Relaxed crystal structures

Cu2ZnGeSe4 (I-4), relaxed in r2SCAN+rVV10:
{"group": "I-4", "cell": {"a": 5.574, "c": 11.056}, "sites": [["Cu", "2a", 0, 0, 0], ["Cu", "2c", 0, 0.5, 0.25], ["Zn", "2d", 0, 0.5, 0.75], ["Ge", "2b", 0, 0, 0.5], ["Se", "8g", 0.2457, 0.2545, 0.1246]]}

Cu2BeGeSe4 (I-4), relaxed in r2SCAN+rVV10:
{"group": "I-4", "cell": {"a": 5.481, "c": 10.65}, "sites": [["Cu", "2a", 0, 0, 0], ["Cu", "2c", 0, 0.5, 0.25], ["Be", "2d", 0, 0.5, 0.75], ["Ge", "2b", 0, 0, 0.5], ["Se", "8g", 0.2612, 0.2377, 0.1317]]}

CuGe2BP4 (I-4), relaxed in r2SCAN+rVV10:
{"group": "I-4", "cell": {"a": 5.116, "c": 10.271}, "sites": [["Ge", "2a", 0, 0, 0], ["Ge", "2c", 0, 0.5, 0.25], ["Cu", "2d", 0, 0.5, 0.75], ["B", "2b", 0, 0, 0.5], ["P", "8g", 0.2879, 0.2706, 0.1194]]}

CuGaGeSiP4 (I-4), relaxed in r2SCAN+rVV10:
{"group": "I-4", "cell": {"a": 5.323, "c": 10.563}, "sites": [["Si", "2a", 0, 0, 0], ["Ge", "2c", 0, 0.5, 0.25], ["Cu", "2d", 0, 0.5, 0.75], ["Ga", "2b", 0, 0, 0.5], ["P", "8g", 0.2482, 0.2353, 0.1272]]}

CuGaGe2P4 (Pc), relaxed in r2SCAN+rVV10:
{"group": "Pn", "cell": {"a": 7.548, "b": 6.516, "c": 6.238, "beta": 89.95}, "sites": [["Cu", "2a", 0.625, 0.8369, 0], ["Ga", "2a", 0.876, 0.3365, -0.0029], ["Ge", "2a", 0.126, 0.8263, -0.0039], ["Ge", "2a", 0.3738, 0.3318, -0.0033], ["P", "2a", 0.6264, 0.8396, 0.3608], ["P", "2a", 0.884, 0.3305, 0.3764], ["P", "2a", 0.1236, 0.8396, 0.3722], ["P", "2a", 0.367, 0.3236, 0.3727]]}

Cu2BeGeS4 (I-42m), relaxed in r2SCAN+rVV10:
{"group": "I-42m", "cell": {"a": 5.054, "c": 10.627}, "sites": [["Be", "2a", 0, 0, 0], ["Ge", "2b", 0, 0, 0.5], ["Cu", "4d", 0, 0.5, 0.25], ["S", "8i", 0.2395, 0.2395, 0.12]]}

Be3Ge2SiAs6 (Fdd2), relaxed in r2SCAN:
{"group": "Fdd2", "cell": {"a": 7.606, "b": 22.838, "c": 10.772}, "sites": [["Si", "8a", 0, 0, 0], ["Ge", "16b", 0.0008, 0.3326, -0.0005], ["Be", "8a", 0, 0, 0.4994], ["Be", "16b", -0.0001, 0.3338, 0.5], ["As", "16b", 0.0136, 0.0859, 0.1225], ["As", "16b", 0.0149, 0.4211, 0.1239], ["As", "16b", 0.0084, 0.7551, 0.1276]]}

Be3Ge2SiAs6 (Fdd2), relaxed in r2SCAN+rVV10:
{"group": "Fdd2", "cell": {"a": 7.584, "b": 22.772, "c": 10.741}, "sites": [["Si", "8a", 0, 0, 0], ["Ge", "16b", 0.0008, 0.3326, -0.0005], ["Be", "8a", 0, 0, 0.4994], ["Be", "16b", 0, 0.3338, 0.5], ["As", "16b", 0.0138, 0.0859, 0.1225], ["As", "16b", 0.0151, 0.4212, 0.1239], ["As", "16b", 0.0086, 0.7552, 0.1275]]}

Be3Ge2SiAs6 (I-42d), relaxed in r2SCAN+rVV10:
{"group": "I-42d", "cell": {"a": 5.363, "c": 32.248}, "sites": [["Si", "4a", 0, 0, 0], ["Ge", "8c", 0, 0, 0.3329], ["Be", "4b", 0, 0, 0.5], ["Be", "8c", 0, 0, 0.1669], ["As", "8d", 0.2226, 0.25, 0.125], ["As", "16e", 0.7556, 0.2736, 0.0407]]}

Be3Ge2SiAs6 (Pna21), relaxed in r2SCAN+rVV10:
{"group": "Pna2_1", "cell": {"a": 6.545, "b": 22.648, "c": 6.253}, "sites": [["Ge", "4a", 0.0828, 0.0426, 0], ["Si", "4a", 0.0823, 0.3751, -0.0021], ["Ge", "4a", 0.0838, 0.7077, -0.0009], ["Be", "4a", 0.0833, 0.2085, -0.0012], ["Be", "4a", 0.0841, 0.5411, -0.0019], ["Be", "4a", 0.0885, 0.8751, -0.0012], ["As", "4a", 0.0913, 0.0464, 0.3893], ["As", "4a", 0.0905, 0.3803, 0.3769], ["As", "4a", 0.0895, 0.7111, 0.3892], ["As", "4a", 0.072, 0.2035, 0.3593], ["As", "4a", 0.0713, 0.5391, 0.36], ["As", "4a", 0.0832, 0.8698, 0.3599]]}
